Relaxed structures from a DFT study of these cases:
- bis(tert-butylimido)bis(dimethylamido)molybdenum adsorbed on a full inhibitor layer of acetylacetone (enol) (bound by Hacac + NH2* → C5H7O2* + NH3; 3.4 per nm²) on amorphous Si3N4 with 4.3 NH2 and 4.3 NH per nm²
- the reaction [C5H7O2]* + Mo(NtBu)2(NMe2)2 → NMe2* + [C5H7O2]Mo(NtBu)2(NMe2) (Mo(NtBu)2(NMe2)2 = bis(tert-butylimido)bis(dimethylamido)molybdenum) at a full inhibitor layer of acetylacetone (enol) (bound by Hacac + NH2* → C5H7O2* + NH3; 3.4 per nm²) on amorphous Si3N4 with 4.3 NH2 and 4.3 NH per nm²
- the reaction N-H* + Mo(NtBu)2(NMe2)2 → N-Mo(NtBu)2(NMe2)* + HNMe2 (Mo(NtBu)2(NMe2)2 = bis(tert-butylimido)bis(dimethylamido)molybdenum) at a full inhibitor layer of acetylacetone (enol) (bound by Hacac + NH2* → C5H7O2* + NH3; 3.4 per nm²) on amorphous Si3N4 with 4.3 NH2 and 4.3 NH per nm²
- bis(tert-butylimido)bis(dimethylamido)molybdenum adsorbed on a full inhibitor layer of acetylacetone (enol) (bound by Hacac + NH2* → C5H7O2* + NH3; 3.4 per nm²), less one molecule per cell, on amorphous Si3N4 with 4.3 NH2 and 4.3 NH per nm²
- the reaction N-H* + Mo(NtBu)2(NMe2)2 → N-Mo(NtBu)2(NMe2)* + HNMe2 (Mo(NtBu)2(NMe2)2 = bis(tert-butylimido)bis(dimethylamido)molybdenum) at a full inhibitor layer of acetylacetone (enol) (bound by Hacac + NH2* → C5H7O2* + NH3; 3.4 per nm²), less one molecule per cell, on amorphous Si3N4 with 4.3 NH2 and 4.3 NH per nm²
- the reaction [C5H7O2]* + Mo(NtBu)2(NMe2)2 → NMe2* + [C5H7O2]Mo(NtBu)2(NMe2) (Mo(NtBu)2(NMe2)2 = bis(tert-butylimido)bis(dimethylamido)molybdenum) at a full inhibitor layer of acetylacetone (enol) (bound by Hacac + NH2* → C5H7O2* + NH3; 3.4 per nm²), less one molecule per cell, on amorphous Si3N4 with 4.3 NH2 and 4.3 NH per nm²

They can include metastable forms and reference structures, such as a clean host or a free molecule. Learned potentials proposed many of the starting structures, and made any amorphous part.

A slab (C32H78MoN46O8Si31), relaxed in r2SCAN+rVV10 with the first 39 atoms held:
196
Lattice="10.7284 0 0 0.5929 10.8538 0 0 0 32.5" pbc="T T F"
H 2.188 4.547 6
H 5.754 2.33 6.18
H 10.494 4.261 6.169
H 3.997 7.335 6.398
H 6.981 8.052 6.418
H 3.483 2.948 6.589
H 6.258 10.457 6.727
H 5.228 4.859 6.786
Si 1.007 4.577 6.898
H 1.956 8.568 7.009
H 10.335 1.802 7.179
N 3.734 6.919 7.282
Si 5.192 1.868 7.478
N 3.711 2.662 7.536
N 8.811 6.255 7.483
H 2.967 10.382 7.474
N 5.474 0.144 7.553
H 8.732 0.884 7.606
H 11.187 8.916 7.608
N 0.959 6.191 7.706
Si 7.428 7.49 7.714
N 8.138 0.096 7.828
Si 4.791 5.75 7.882
Si 2.231 7.385 7.867
N 10.335 8.554 8.019
N 1.193 3.546 8.275
Si 10.277 6.88 8.401
N 3.258 10.443 8.433
Si 10.619 2.415 8.501
N 6.178 6.616 8.522
Si 6.697 0.455 8.707
N 6.376 2.136 8.839
Si 2.889 3.427 8.774
Si 9.291 9.658 8.783
Si 8.696 4.95 8.914
N 7.897 8.588 8.904
N 9.094 3.269 8.985
N 3.942 4.813 9.137
N 2.371 7.853 9.543
N 0.546 1.133 9.55
Si 2.266 0.798 9.612
Si 3.489 9.264 9.636
Si 7.496 3.026 9.839
N 9.794 5.967 9.787
N 7.276 4.739 9.897
N 3.07 2.273 10.003
N 4.988 8.639 10.018
Si 6.647 8.92 10.044
Si 6.426 6.2 10.215
N 7.117 10.531 10.348
N 9.662 10.513 10.312
Si 3.929 5.101 10.824
N 3.434 10.571 10.803
Si 10.546 0.253 10.89
Si 1.964 7.078 11.111
N 7.052 7.584 11.089
N 5.014 6.293 11.244
N 2.312 5.345 11.324
N 7.776 2.435 11.45
Si 10.024 5.754 11.45
Si 8.445 10.346 11.511
Si 3.669 2.453 11.616
N 4.656 3.796 11.597
Si 4.706 7.956 11.634
N 0.981 9.679 11.63
N 11.105 7.056 11.744
N 10.511 4.109 11.781
N 3.04 7.991 12.145
N 4.758 1.272 12.192
N 10.508 1.359 12.246
Si 9.434 2.759 12.283
Si 1.415 4.228 12.337
Si 4.399 10.703 12.256
Si 10.654 8.57 12.436
N 8.97 8.863 12.369
Si 6.456 1.721 12.529
H 5.095 4.064 12.468
N 8.726 6.032 12.536
Si 7.93 7.518 12.521
N 2.228 2.711 12.592
N 5.297 9.281 12.599
N 7.436 0.395 12.915
Si 2.159 9.353 12.871
Si 1.281 1.373 13.199
H 8.524 5.289 13.2
N 2.958 10.836 13.304
H 5.326 9.09 13.603
O 6.229 2.87 13.723
H 3.646 6.017 13.744
H 7.754 10.655 13.689
N 9.053 3.198 13.879
O 1.169 4.855 13.89
O 6.989 7.588 13.91
N 0.878 8.783 13.886
H 3.756 4.293 14.177
H 9.761 3.697 14.415
H 8.651 2.487 14.474
H 6.242 5.212 14.478
C 3.447 5.282 14.528
H 1.001 8.098 14.621
O 0.766 1.619 14.76
H 9.508 0.04 14.872
O 5.588 0.281 14.941
C 2 5.234 14.854
C 6.365 3.15 15.013
H 9.286 6.773 15.044
H 9.302 8.534 15.006
H 3.418 1.773 15.128
O 4.405 8.157 15.058
C 7.367 7.695 15.191
C 6.627 4.591 15.286
H 7.707 4.754 15.359
H 4.031 5.547 15.404
C 8.825 7.667 15.47
C 9.326 0.158 15.943
C 1.481 1.27 15.856
C 5.868 0.881 15.983
C 2.788 1.958 16.002
C 6.272 2.262 16.041
H 9.188 1.224 16.131
H 2.622 3.036 16.079
O 10.038 4.785 16.096
C 1.557 5.551 16.103
C 5.025 7.985 16.106
H 6.183 4.9 16.231
C 6.46 7.817 16.198
H 9.022 10.465 16.229
H 9.031 7.707 16.536
C 10.958 5.387 16.654
C 11.085 10.489 16.737
C 1.022 0.368 16.75
H 2.307 5.941 16.777
H 3.312 1.619 16.892
H 6.437 2.676 17.028
H 6.88 7.807 17.196
C 5.729 0.175 17.306
H 3.257 8.289 17.293
H 6.984 10.163 17.316
C 4.277 7.926 17.421
O 10.963 9.479 17.43
H 5.303 10.642 17.382
H 1.687 0.106 17.567
H 9.515 2.773 17.818
H 4.25 6.888 17.772
C 10.758 6.002 18.02
H 10.939 7.081 17.974
H 7.783 4.256 18.123
H 5.959 0.807 18.162
H 4.789 8.496 18.2
H 9.747 5.808 18.372
H 8.671 9.093 18.616
H 0.749 5.587 18.731
H 9.795 1.424 18.949
H 4.038 2.146 18.896
C 9.482 2.465 18.871
C 7.608 3.956 19.166
N 8.14 2.627 19.404
H 10.214 3.087 19.409
H 6.536 3.978 19.372
H 8.219 7.645 19.537
C 8.16 8.738 19.514
H 7.109 9.033 19.479
H 4.972 10.568 19.692
H 2.539 2.185 19.843
H 8.09 4.716 19.803
C 3.617 2.363 19.879
H 10.805 9.334 19.866
H 3.792 3.418 20.099
C 3.98 0.004 20.664
H 3.495 10.676 20.668
N 8.711 10.764 20.736
H 10.439 7.875 20.8
C 10.318 8.961 20.768
C 8.829 9.328 20.76
C 4.282 1.48 20.943
Mo 7.453 1.531 20.892
N 5.7 1.722 20.908
H 5.037 10.229 21.426
H 10.808 9.389 21.645
C 8.147 8.794 22.025
H 7.089 9.06 22.026
H 8.237 7.706 22.075
C 3.76 1.86 22.334
H 2.68 1.702 22.391
H 3.97 2.909 22.545
N 8.116 2.237 22.601
H 9.801 0.993 22.691
H 6.523 3.575 22.856
H 8.611 9.224 22.915
H 4.245 1.25 23.098
C 9.31 1.769 23.276
H 10.022 2.591 23.43
C 7.426 3.253 23.371
H 8.068 4.13 23.526
H 9.064 1.36 24.267
H 7.146 2.871 24.363

A slab (C32H78MoN46O8Si31), relaxed in r2SCAN+rVV10 with the first 39 atoms held:
196
Lattice="10.7284 0 0 0.5929 10.8538 0 0 0 32.5" pbc="T T F"
H 2.188 4.547 6
H 5.754 2.33 6.18
H 10.494 4.261 6.169
H 3.997 7.335 6.398
H 6.981 8.052 6.418
H 3.483 2.948 6.589
H 6.258 10.457 6.727
H 5.228 4.859 6.786
Si 1.007 4.577 6.898
H 1.956 8.568 7.009
H 10.335 1.802 7.179
N 3.734 6.919 7.282
Si 5.192 1.868 7.478
N 3.711 2.662 7.536
N 8.811 6.255 7.483
H 2.967 10.382 7.474
N 5.474 0.144 7.553
H 8.732 0.884 7.606
H 11.187 8.916 7.608
N 0.959 6.191 7.706
Si 7.428 7.49 7.714
N 8.138 0.096 7.828
Si 4.791 5.75 7.882
Si 2.231 7.385 7.867
N 10.335 8.554 8.019
N 1.193 3.546 8.275
Si 10.277 6.88 8.401
N 3.258 10.443 8.433
Si 10.619 2.415 8.501
N 6.178 6.616 8.522
Si 6.697 0.455 8.707
N 6.376 2.136 8.839
Si 2.889 3.427 8.774
Si 9.291 9.658 8.783
Si 8.696 4.95 8.914
N 7.897 8.588 8.904
N 9.094 3.269 8.985
N 3.942 4.813 9.137
N 2.371 7.853 9.543
N 0.546 1.134 9.55
Si 2.266 0.798 9.613
Si 3.489 9.264 9.637
Si 7.495 3.026 9.839
N 9.794 5.967 9.786
N 7.275 4.738 9.896
N 3.07 2.274 10.005
N 4.987 8.639 10.02
Si 6.646 8.919 10.043
Si 6.426 6.2 10.215
N 7.115 10.531 10.347
N 9.661 10.515 10.311
Si 3.931 5.099 10.824
N 3.433 10.572 10.804
Si 10.544 0.256 10.89
Si 1.966 7.076 11.109
N 7.052 7.583 11.086
N 5.014 6.292 11.244
N 2.314 5.343 11.322
Si 10.026 5.755 11.449
N 7.773 2.438 11.453
Si 8.444 10.346 11.51
Si 3.667 2.452 11.618
N 4.657 3.795 11.602
Si 4.705 7.954 11.635
N 0.98 9.682 11.63
N 11.107 7.057 11.74
N 10.515 4.111 11.78
N 3.039 7.99 12.144
N 4.757 1.272 12.196
N 10.504 1.361 12.244
Si 9.435 2.764 12.281
Si 1.418 4.229 12.337
Si 4.398 10.703 12.258
Si 10.653 8.57 12.431
N 8.969 8.862 12.364
Si 6.455 1.721 12.532
H 5.089 4.067 12.474
N 8.728 6.032 12.535
Si 7.93 7.516 12.517
N 2.226 2.708 12.595
N 5.295 9.28 12.6
N 7.433 0.393 12.914
Si 2.158 9.351 12.871
Si 1.277 1.37 13.201
H 8.534 5.293 13.206
N 2.956 10.834 13.308
H 5.324 9.088 13.604
O 6.238 2.853 13.745
H 7.751 10.653 13.688
H 3.701 5.942 13.762
N 9.053 3.22 13.873
O 1.182 4.864 13.886
O 6.984 7.58 13.902
N 0.876 8.778 13.884
H 3.752 4.216 14.197
H 9.763 3.716 14.408
H 8.634 2.52 14.468
C 3.47 5.214 14.544
H 6.267 5.191 14.534
H 1.003 8.081 14.606
H 9.514 0.009 14.808
O 0.74 1.61 14.753
O 5.56 0.251 14.935
C 2.019 5.216 14.857
H 9.27 8.598 14.943
C 6.347 3.12 15.041
O 4.395 8.098 15.042
H 9.296 6.841 15.058
H 3.379 1.693 15.197
C 7.362 7.718 15.18
C 6.639 4.552 15.335
H 7.721 4.697 15.409
H 4.052 5.461 15.426
C 8.819 7.742 15.449
C 9.255 0.187 15.853
C 1.41 1.278 15.881
C 5.77 0.855 15.99
H 9.113 1.263 15.966
C 2.729 1.94 16.041
C 6.198 2.229 16.062
H 2.589 3.024 16.051
O 10.029 4.895 16.053
C 1.574 5.561 16.096
C 5.016 7.936 16.093
H 8.927 10.517 16.104
C 6.455 7.822 16.188
H 6.2 4.858 16.283
H 9.032 7.836 16.511
C 10.953 5.488 16.613
C 0.9 0.422 16.792
H 2.33 5.922 16.781
C 10.95 10.566 16.76
H 3.215 1.64 16.967
H 6.327 2.647 17.054
H 6.876 7.836 17.186
H 5.163 10.481 17.242
C 5.522 0.156 17.305
H 3.238 8.187 17.268
C 4.262 7.841 17.401
O 10.762 9.61 17.512
H 6.894 10.259 17.46
H 9.48 2.638 17.553
H 1.518 0.197 17.654
H 4.247 6.797 17.736
H 10.954 7.268 17.815
C 10.735 6.201 17.925
H 5.516 0.835 18.155
H 4.751 8.409 18.195
H 9.709 6.068 18.264
H 8.225 0.7 18.379
H 2.642 3.496 18.465
C 9.513 3.015 18.583
H 10.428 3.589 18.703
H 8.656 3.696 18.705
H 0.692 5.815 18.685
H 1.853 9.206 19.099
H 4.131 4.094 19.229
C 8.297 1.108 19.396
H 3.319 1.152 19.355
C 3.067 3.896 19.387
N 9.472 1.935 19.544
H 7.38 1.689 19.588
H 2.57 4.842 19.614
H 10.323 8.707 19.976
H 8.318 0.269 20.093
H 2.59 7.965 20.133
C 2.298 9.018 20.077
H 4.729 1.835 20.2
H 3.192 9.634 20.193
C 3.659 1.622 20.281
C 2.868 2.905 20.543
N 1.464 2.612 20.652
Mo 10.78 1.599 20.97
H 10.989 7.425 21.009
C 10.747 8.49 20.958
H 3.503 0.914 21.097
N 0.909 10.726 21.11
C 1.279 9.338 21.175
H 10.003 8.713 21.725
H 4.395 3.805 21.803
C 3.335 3.544 21.858
H 2.763 4.45 22.061
H 10.682 4.146 22.469
H 2.158 8.003 22.643
C 1.882 9.057 22.555
N 10.062 2.158 22.714
H 3.186 2.85 22.686
H 2.774 9.667 22.709
C 10.147 3.525 23.187
H 9.373 0.27 23.303
H 9.147 3.956 23.336
H 1.164 9.296 23.342
C 9.422 1.29 23.679
H 8.398 1.627 23.898
H 10.674 3.574 24.151
H 9.974 1.287 24.631

A slab (C32H78MoN46O8Si31), relaxed in r2SCAN+rVV10 with the first 39 atoms held:
196
Lattice="10.7284 0 0 0.5929 10.8538 0 0 0 32.5" pbc="T T F"
H 2.188 4.547 6
H 5.754 2.33 6.18
H 10.494 4.261 6.169
H 3.997 7.335 6.398
H 6.981 8.052 6.418
H 3.483 2.948 6.589
H 6.258 10.457 6.727
H 5.228 4.859 6.786
Si 1.007 4.577 6.898
H 1.956 8.568 7.009
H 10.335 1.802 7.179
N 3.734 6.919 7.282
Si 5.192 1.868 7.478
N 3.711 2.662 7.536
N 8.811 6.255 7.483
H 2.967 10.382 7.474
N 5.474 0.144 7.553
H 8.732 0.884 7.606
H 11.187 8.916 7.608
N 0.959 6.191 7.706
Si 7.428 7.49 7.714
N 8.138 0.096 7.828
Si 4.791 5.75 7.882
Si 2.231 7.385 7.867
N 10.335 8.554 8.019
N 1.193 3.546 8.275
Si 10.277 6.88 8.401
N 3.258 10.443 8.433
Si 10.619 2.415 8.501
N 6.178 6.616 8.522
Si 6.697 0.455 8.707
N 6.376 2.136 8.839
Si 2.889 3.427 8.774
Si 9.291 9.658 8.783
Si 8.696 4.95 8.914
N 7.897 8.588 8.904
N 9.094 3.269 8.985
N 3.942 4.813 9.137
N 2.371 7.853 9.543
Si 2.265 0.798 9.612
N 0.544 1.133 9.551
Si 3.489 9.264 9.636
Si 7.497 3.025 9.837
N 9.794 5.967 9.787
N 7.275 4.738 9.897
N 3.069 2.273 10.003
N 4.988 8.639 10.018
Si 6.647 8.919 10.044
Si 6.427 6.2 10.215
N 7.117 10.531 10.348
N 9.662 10.511 10.314
Si 3.929 5.101 10.824
N 3.432 10.571 10.802
Si 10.546 0.252 10.893
Si 1.964 7.078 11.111
N 7.055 7.583 11.087
N 5.015 6.293 11.245
N 2.312 5.345 11.326
N 7.779 2.432 11.446
Si 10.024 5.755 11.451
Si 8.444 10.346 11.513
Si 3.668 2.453 11.616
N 4.656 3.795 11.596
Si 4.705 7.955 11.634
N 0.98 9.679 11.635
N 11.105 7.056 11.743
N 10.512 4.109 11.78
N 3.04 7.991 12.143
N 4.757 1.271 12.195
N 10.51 1.358 12.249
Si 9.436 2.759 12.281
Si 1.415 4.228 12.339
Si 4.398 10.703 12.252
Si 10.653 8.569 12.438
N 8.969 8.863 12.373
Si 6.456 1.725 12.525
H 5.095 4.062 12.467
N 8.728 6.034 12.539
Si 7.929 7.518 12.522
N 2.228 2.71 12.593
N 5.3 9.283 12.594
N 7.43 0.396 12.915
Si 2.16 9.349 12.874
Si 1.285 1.371 13.203
H 8.527 5.288 13.201
N 2.959 10.832 13.304
H 5.321 9.086 13.597
O 6.227 2.876 13.711
H 7.754 10.66 13.694
H 3.658 5.948 13.784
N 9.052 3.203 13.873
O 1.167 4.85 13.895
O 6.977 7.589 13.903
N 0.879 8.775 13.889
H 3.752 4.223 14.212
H 9.756 3.701 14.415
H 6.225 5.241 14.42
H 8.63 2.504 14.469
C 3.447 5.213 14.564
H 1.004 8.082 14.615
H 9.551 0.085 14.802
O 0.782 1.617 14.769
C 1.997 5.178 14.879
O 5.636 0.293 15.015
C 6.368 3.189 14.995
O 4.366 8.119 14.995
H 9.283 8.513 15.003
H 3.423 1.673 15.139
H 9.236 6.756 15.105
C 6.624 4.636 15.234
C 7.331 7.709 15.189
H 7.703 4.804 15.291
H 4.026 5.469 15.445
C 8.784 7.673 15.491
C 9.296 0.164 15.859
C 1.472 1.216 15.862
C 5.945 0.926 16.027
C 2.812 1.836 16.03
C 6.295 2.326 16.04
H 9.129 1.223 16.071
O 10.009 4.781 16.078
C 1.55 5.466 16.134
C 4.971 7.988 16.059
H 8.983 10.451 16.066
H 2.698 2.916 16.169
H 6.191 4.961 16.178
C 6.406 7.842 16.178
H 8.975 7.748 16.559
C 0.966 0.329 16.748
C 10.938 5.342 16.661
C 11.003 10.498 16.723
H 2.306 5.812 16.828
H 3.33 1.418 16.89
H 6.464 2.762 17.018
H 6.809 7.857 17.183
H 3.162 8.251 17.186
H 6.063 10.157 17.337
C 5.945 0.277 17.382
C 4.198 7.963 17.36
O 10.818 9.527 17.459
H 1.61 0.042 17.572
H 6.975 0.158 17.733
H 9.267 2.814 17.814
H 4.232 6.953 17.785
C 10.725 5.956 18.025
H 10.889 7.039 17.975
H 5.465 0.918 18.124
H 4.648 8.621 18.107
H 7.575 4.351 18.208
H 9.713 5.753 18.37
H 8.484 9.018 18.611
H 0.718 5.558 18.743
H 9.532 1.431 18.91
H 3.664 2.385 18.932
C 9.241 2.481 18.861
C 7.422 4.016 19.244
N 7.912 2.663 19.419
H 9.996 3.073 19.402
H 6.905 8.966 19.437
H 4.573 10.724 19.353
H 6.357 4.07 19.481
C 7.958 8.687 19.509
H 8.032 7.597 19.571
H 2.205 2.271 19.93
H 7.952 4.733 19.893
H 10.583 9.357 19.897
C 3.282 2.454 19.952
H 3.46 3.469 20.314
C 3.67 0.011 20.389
H 3.19 10.669 20.457
C 8.589 9.328 20.75
N 8.446 10.761 20.685
Mo 7.162 1.517 20.84
N 5.405 1.685 20.811
C 10.085 8.991 20.795
C 3.989 1.435 20.858
H 10.224 7.908 20.851
H 4.794 10.138 21.006
H 10.548 9.443 21.675
C 7.891 8.82 22.016
H 6.827 9.058 21.983
H 8.007 7.736 22.107
C 3.517 1.613 22.307
H 2.44 1.443 22.38
N 7.739 2.17 22.599
H 9.445 0.956 22.712
H 3.734 2.623 22.656
H 6.138 3.506 22.824
H 8.322 9.293 22.901
H 4.03 0.904 22.959
C 8.904 1.684 23.312
C 6.998 3.14 23.381
H 9.586 2.51 23.555
H 7.633 3.998 23.641
H 8.613 1.211 24.262
H 6.642 2.697 24.323

A slab (C27H73MoN47O6Si31), relaxed in r2SCAN+rVV10 with the first 39 atoms held:
185
Lattice="10.7284 0 0 0.5929 10.8538 0 0 0 32.5" pbc="T T F"
H 2.188 4.547 6
H 5.754 2.33 6.18
H 10.494 4.261 6.169
H 3.997 7.335 6.398
H 6.981 8.052 6.418
H 3.483 2.948 6.589
H 6.258 10.457 6.727
H 5.228 4.859 6.786
Si 1.007 4.577 6.898
H 1.956 8.568 7.009
H 10.335 1.802 7.179
N 3.734 6.919 7.282
Si 5.192 1.868 7.478
N 3.711 2.662 7.536
N 8.811 6.255 7.483
H 2.967 10.382 7.474
N 5.474 0.144 7.553
H 8.732 0.884 7.606
H 11.187 8.916 7.608
N 0.959 6.191 7.706
Si 7.428 7.49 7.714
N 8.138 0.096 7.828
Si 4.791 5.75 7.882
Si 2.231 7.385 7.867
N 10.335 8.554 8.019
N 1.193 3.546 8.275
Si 10.277 6.88 8.401
N 3.258 10.443 8.433
Si 10.619 2.415 8.501
N 6.178 6.616 8.522
Si 6.697 0.455 8.707
N 6.376 2.136 8.839
Si 2.889 3.427 8.774
Si 9.291 9.658 8.783
Si 8.696 4.95 8.914
N 7.897 8.588 8.904
N 9.094 3.269 8.985
N 3.942 4.813 9.137
N 2.371 7.853 9.543
N 0.55 1.139 9.547
Si 2.268 0.797 9.614
Si 3.491 9.26 9.631
Si 7.498 3.025 9.844
N 9.781 5.977 9.79
N 7.275 4.739 9.894
N 3.067 2.272 10.011
N 4.986 8.624 10.004
Si 6.642 8.923 10.037
Si 6.425 6.196 10.217
N 7.106 10.534 10.336
N 9.651 10.545 10.296
Si 3.935 5.087 10.83
N 3.435 10.561 10.803
Si 10.536 0.268 10.877
Si 1.972 7.072 11.104
N 7.035 7.59 11.101
N 2.315 5.342 11.316
N 5.016 6.283 11.25
Si 10.018 5.764 11.447
N 7.79 2.452 11.458
Si 8.437 10.362 11.497
Si 3.659 2.448 11.634
N 4.643 3.787 11.612
Si 4.724 7.948 11.625
N 0.983 9.684 11.586
N 0.388 7.053 11.74
N 10.5 4.12 11.79
N 3.05 7.996 12.138
N 4.739 1.267 12.242
N 10.497 1.36 12.244
Si 9.428 2.767 12.29
Si 1.414 4.236 12.332
N 8.988 8.877 12.303
Si 4.383 10.707 12.259
Si 10.655 8.58 12.4
H 5.127 3.981 12.487
N 8.706 6.033 12.535
Si 7.96 7.543 12.509
Si 6.463 1.753 12.558
N 2.211 2.715 12.608
N 5.265 9.281 12.596
Si 2.148 9.365 12.831
N 7.391 0.369 12.897
Si 1.263 1.374 13.201
N 2.939 10.838 13.305
H 8.944 5.664 13.454
H 5.803 9.289 13.456
H 7.795 10.647 13.712
N 6.212 2.858 13.842
H 3.619 6.156 13.83
N 9.071 3.092 13.937
O 1.172 4.908 13.854
N 0.872 8.799 13.851
H 6.215 5.391 14.001
O 7.189 7.848 13.955
H 7.087 3.228 14.21
H 9.625 3.82 14.382
H 3.733 4.499 14.429
H 9.088 2.268 14.524
H 5.606 2.514 14.577
H 0.978 8.094 14.569
C 3.353 5.497 14.664
O 0.71 1.592 14.754
C 1.876 5.477 14.815
H 10.278 10.756 14.919
C 6.579 5.768 14.959
C 6.57 7.246 14.966
H 7.606 5.415 15.079
O 6.337 10.211 15.211
H 3.376 1.649 15.279
O 9.725 5.659 15.282
H 3.828 5.871 15.567
H 5.976 5.354 15.763
C 1.362 1.365 15.912
H 2.575 3.107 15.888
C 1.25 6.042 15.888
C 9.856 10.79 15.921
H 8.715 0.876 16.033
C 2.689 2.031 16.043
C 5.98 7.978 15.953
C 10.546 6.134 16.077
C 5.907 9.421 16.059
H 9.149 9.972 16.061
H 7.811 2.818 16.432
H 1.882 6.485 16.648
H 5.529 7.409 16.756
C 0.833 0.623 16.911
H 3.12 1.858 17.026
C 10.908 10.719 16.994
H 8.114 4.424 17.114
H 4.122 9.904 17.107
H 9.017 7.116 17.191
H 5.489 2.659 17.262
C 8.139 3.354 17.327
C 10.065 6.839 17.309
C 5.203 9.95 17.284
H 4.887 0.135 17.451
H 9.173 3.075 17.546
H 10.654 7.726 17.546
H 1.434 0.539 17.808
H 5.611 4.322 17.876
O 10.715 10.031 17.996
H 7.171 0.888 18.094
C 5.764 3.27 18.127
H 0.797 3.943 18.098
H 10.138 6.157 18.165
H 5.417 9.354 18.172
C 7.23 3.018 18.512
H 2.44 3.754 18.739
H 7.382 7.829 18.841
C 7.414 1.555 18.926
C 1.467 4.223 18.914
H 1.599 5.306 18.898
H 5.103 3.018 18.959
H 8.448 1.366 19.22
H 10.767 1.956 19.452
H 6.447 6.477 19.527
N 7.562 3.888 19.611
H 9.561 8.344 19.704
H 6.767 1.31 19.771
C 7.166 7.262 19.761
H 1.653 1.744 20.151
C 0.695 2.258 20.27
C 0.895 3.777 20.263
N 8.382 6.697 20.306
N 10.355 4.423 20.487
H 6.697 7.961 20.469
C 9.371 7.722 20.588
Mo 8.644 4.78 20.673
H 10.311 7.268 20.901
H 0.243 1.94 21.21
H 2.839 3.743 21.235
C 1.853 4.189 21.388
H 1.962 5.274 21.412
H 9.028 8.39 21.391
H 6.281 3.458 22.081
H 1.47 3.857 22.354
N 8.146 4.302 22.515
C 6.937 3.626 22.933
H 9.95 5.052 23.282
H 7.168 2.654 23.394
C 9.054 4.531 23.62
H 6.391 4.22 23.68
H 9.363 3.582 24.084
H 8.578 5.142 24.399
